Relaxed structures: P-3m1 Ba3MgNb2O9(11-20) on F-43m SiGe(110)

1 cell of Ba3MgNb2O9(11-20) on 3 of SiGe(110), with [0001] along [1-1-2]; the film is strained by −4.0% and −4.2% in the plane and +2.7% along its normal. The learned potential PET-MAD placed the film on the substrate, for up to three pairs of terminations. DFT then relaxed up to 6 Å on each side of the interface, with the rest of the substrate held and the rest of the film rigid, and the same atoms of each slab alone.

The interface (21 Ba, 36 Ge, 6 H, 7 Mg, 14 Nb, 63 O and 36 Si atoms), relaxed in r2SCAN+rVV10:
183
Lattice="3.9106 5.5305 0 -7.8213 5.5305 0 0 0 60.48" pbc="T T F"
H 0.014 0.519 7.909
H -1.949 3.64 7.879
H 1.962 3.64 7.879
H -3.897 6.05 7.909
H 0.014 6.05 7.909
H -1.949 9.171 7.879
Si 0.007 1.399 9.116
Ge -1.948 2.748 9.132
Si -3.903 6.929 9.116
Si 0.007 6.929 9.116
Ge -5.858 8.278 9.132
Ge -1.948 8.278 9.132
Si -5.86 4.153 11.051
Si -1.95 4.153 11.051
Si 1.961 4.153 11.051
Ge -7.814 5.533 11.052
Ge -3.903 5.533 11.052
Ge 0.007 5.533 11.052
Si 0.003 1.384 13.004
Ge -1.952 2.767 13.006
Si -3.908 6.914 13.004
Si 0.003 6.914 13.004
Ge -5.862 8.297 13.006
Ge -1.952 8.297 13.006
Ge 0 0 14.96
Si -5.866 4.148 14.96
Si -1.955 4.148 14.96
Si 1.955 4.148 14.96
Ge -3.911 5.53 14.96
Ge 0 5.531 14.96
Si 0 1.383 16.915
Ge -1.955 2.765 16.915
Ge 1.955 2.765 16.915
Si -3.911 6.913 16.915
Si 0 6.913 16.915
Ge -1.955 8.296 16.915
Ge 0 0 18.871
Si -5.866 4.148 18.871
Si -1.955 4.148 18.871
Si 1.955 4.148 18.871
Ge -3.911 5.53 18.871
Ge 0 5.531 18.871
Si 0 1.383 20.826
Ge -1.955 2.765 20.826
Ge 1.955 2.765 20.826
Si -3.911 6.913 20.826
Si 0 6.913 20.826
Ge -1.955 8.296 20.826
Ge 0 0 22.781
Si -5.866 4.148 22.781
Si -1.955 4.148 22.781
Si 1.955 4.148 22.781
Ge -3.911 5.53 22.781
Ge 0 5.531 22.781
Si 0 1.383 24.737
Ge -1.955 2.765 24.737
Ge 1.955 2.765 24.737
Si -3.911 6.913 24.737
Si 0 6.913 24.737
Ge -1.955 8.296 24.737
Ge -0.008 0.012 26.7
Si -1.959 4.135 26.71
Si 1.949 4.16 26.685
Ge -3.918 5.508 26.676
Ge -0.007 5.53 26.688
Si -1.968 9.677 26.696
Si -0.027 1.419 28.643
Ge 1.918 2.785 28.644
Si -3.94 6.964 28.58
Ge -1.945 8.217 28.601
Ge -2 2.782 28.691
Si 0.01 6.842 28.683
Ge -3.899 5.391 30.349
Si 2.003 4.282 30.502
Si -1.979 9.671 30.465
Ge -0.018 0.142 30.643
Ge -0.065 5.615 30.742
Si -1.862 4.02 30.776
O -4.761 6.108 32.012
O -5.332 9.015 31.969
O -1.484 9.02 31.97
Ba 0.762 2.02 33.272
Ba -3.071 7.527 33.333
Ba 0.77 7.583 33.29
Nb 2.711 4.683 33.54
Mg -1.147 4.771 33.511
Nb -5.004 4.869 33.472
O -3.119 4.732 33.625
O 0.827 4.845 33.575
O -3.138 10.346 33.6
O -5.12 6.196 34.834
O 2.726 6.207 34.823
O -5.042 8.904 34.837
O -1.119 3.345 34.921
O -1.165 6.228 34.909
O -1.142 8.918 34.903
O 0.776 1.987 36.399
Nb -1.105 2.103 36.372
Ba -3.14 4.801 36.381
Ba 0.81 4.779 36.401
Mg -5.073 7.533 36.391
Nb -1.214 7.479 36.363
O 0.803 7.543 36.383
O -3.099 7.576 36.378
Ba -3.095 10.322 36.398
O -1.158 3.369 37.797
O -1.157 6.2 37.799
O 2.752 6.167 37.85
O -1.155 8.932 37.847
O -5.073 6.135 37.901
O -5.062 8.961 37.902
Ba 0.772 2.03 39.33
Nb 2.7 4.707 39.328
O -3.13 4.762 39.329
Mg -1.158 4.784 39.329
O 0.814 4.807 39.328
Nb -5.015 4.863 39.329
Ba -3.085 7.541 39.329
Ba 0.797 7.548 39.329
O -3.113 10.316 39.329
O -5.069 6.134 40.757
O 2.755 6.166 40.807
O -1.159 8.932 40.809
O -5.067 8.965 40.759
O -1.162 3.369 40.861
O -1.151 6.196 40.862
O 0.781 1.997 42.288
Nb -1.104 2.098 42.288
Ba -3.139 4.795 42.29
Ba 0.825 4.776 42.288
Mg -5.069 7.549 42.289
Nb -1.21 7.472 42.288
O -3.097 7.572 42.288
O 0.798 7.551 42.289
Ba -3.114 10.313 42.289
O -1.158 3.369 43.717
O -1.157 6.2 43.719
O -5.073 6.135 43.82
O 2.752 6.167 43.769
O -1.155 8.932 43.767
O -5.062 8.961 43.822
Ba 0.772 2.03 45.25
Nb 2.7 4.707 45.248
O -3.13 4.762 45.248
Mg -1.158 4.784 45.248
O 0.814 4.807 45.248
Nb -5.015 4.863 45.248
Ba -3.085 7.541 45.248
Ba 0.797 7.548 45.249
O -3.113 10.316 45.248
O -5.069 6.134 46.676
O 2.755 6.166 46.726
O -1.159 8.932 46.729
O -5.067 8.965 46.678
O -1.162 3.369 46.78
O -1.151 6.196 46.782
Ba 0.796 4.789 48.103
O 0.772 1.956 48.183
Nb -1.108 2.074 48.192
Ba -3.173 4.831 48.226
Mg -5.08 7.483 48.242
Nb -1.245 7.532 48.219
O 0.815 7.538 48.203
O -3.12 7.591 48.205
Ba -3.083 10.313 48.273
O -1.141 6.238 49.646
O -1.084 8.946 49.587
O -1.101 3.337 49.67
O -5.236 8.906 49.712
O -5.061 6.091 49.822
O 2.714 6.196 49.751
Mg -1.117 4.809 50.893
Nb 2.662 4.578 51.094
Ba 0.769 7.597 51.053
O -3.211 10.325 51.131
Ba 0.877 1.89 51.251
O -2.998 4.757 51.34
Nb -4.973 4.772 51.394
O 0.752 4.973 51.389
Ba -3.17 7.499 51.542
O -1.133 8.663 52.317
O -5.137 8.987 52.509
O -5.168 6.098 52.6

The strained slab of P-3m1 Ba3MgNb2O9(11-20) alone (21 Ba, 7 Mg, 14 Nb and 63 O atoms), relaxed in r2SCAN+rVV10:
105
Lattice="3.9106 5.5305 0 -7.8213 5.5305 0 0 0 34.56" pbc="T T F"
O -5.194 6.094 6.96
O -5.163 8.963 7.079
O -1.148 8.665 7.253
Ba -3.183 7.502 8.065
Nb -4.988 4.774 8.165
O -3.012 4.771 8.238
O 0.741 4.997 8.167
Ba 0.855 1.887 8.349
O -3.233 10.322 8.434
Nb 2.639 4.574 8.475
Ba 0.76 7.602 8.513
Mg -1.127 4.816 8.681
O -5.082 6.101 9.751
O 2.689 6.189 9.837
O -1.114 3.34 9.899
O -1.154 6.24 9.931
O -5.266 8.913 9.871
O -1.108 8.95 9.989
Ba -3.193 4.84 11.336
Mg -5.099 7.487 11.335
Ba -3.105 10.319 11.297
O 0.752 1.96 11.384
Nb -1.127 2.078 11.385
Nb -1.264 7.539 11.356
O 0.797 7.549 11.371
O -3.139 7.597 11.359
Ba 0.777 4.792 11.464
O -1.178 3.374 12.792
O -1.176 6.206 12.794
O 2.732 6.173 12.844
O -1.175 8.938 12.842
O -5.092 6.141 12.895
O -5.081 8.967 12.897
Ba 0.753 2.036 14.325
Nb 2.681 4.713 14.323
O -3.149 4.768 14.323
Mg -1.177 4.79 14.323
O 0.795 4.813 14.322
Nb -5.034 4.869 14.323
Ba -3.104 7.547 14.323
Ba 0.778 7.554 14.324
O -3.132 10.322 14.323
O -5.088 6.14 15.751
O 2.736 6.172 15.801
O -1.178 8.938 15.804
O -5.087 8.971 15.753
O -1.181 3.376 15.855
O -1.171 6.202 15.857
O 0.762 2.003 17.283
Nb -1.124 2.104 17.283
Ba -3.158 4.801 17.284
Ba 0.806 4.782 17.283
Nb -1.229 7.478 17.283
Mg -5.088 7.555 17.283
O -3.116 7.578 17.282
O 0.779 7.557 17.283
Ba -3.133 10.319 17.284
O -1.178 3.374 18.711
O -1.176 6.206 18.713
O -5.092 6.141 18.815
O 2.732 6.173 18.764
O -1.175 8.938 18.761
O -5.081 8.967 18.816
Ba 0.753 2.036 20.244
Nb 2.681 4.713 20.242
O -3.149 4.768 20.243
Mg -1.177 4.79 20.243
O 0.795 4.813 20.242
Nb -5.034 4.869 20.243
Ba -3.104 7.547 20.242
Ba 0.778 7.554 20.243
O -3.132 10.322 20.243
O -5.088 6.14 21.671
O 2.736 6.172 21.721
O -1.178 8.938 21.724
O -5.087 8.971 21.673
O -1.181 3.376 21.775
O -1.171 6.202 21.776
Ba 0.777 4.795 23.098
O 0.752 1.962 23.178
Nb -1.127 2.08 23.187
Ba -3.192 4.837 23.22
Mg -5.1 7.489 23.237
Nb -1.264 7.538 23.214
O 0.796 7.544 23.197
O -3.139 7.597 23.2
Ba -3.102 10.319 23.267
O -1.16 6.244 24.64
O -1.103 8.952 24.581
O -1.12 3.342 24.664
O 2.695 6.202 24.746
O -5.256 8.912 24.706
O -5.08 6.097 24.816
Mg -1.136 4.815 25.888
Ba 0.75 7.603 26.047
Nb 2.643 4.584 26.089
O -3.23 10.331 26.126
Ba 0.858 1.896 26.246
O -3.017 4.763 26.334
Nb -4.992 4.778 26.389
O 0.733 4.979 26.384
Ba -3.189 7.505 26.536
O -1.153 8.669 27.311
O -5.156 8.993 27.504
O -5.187 6.104 27.595
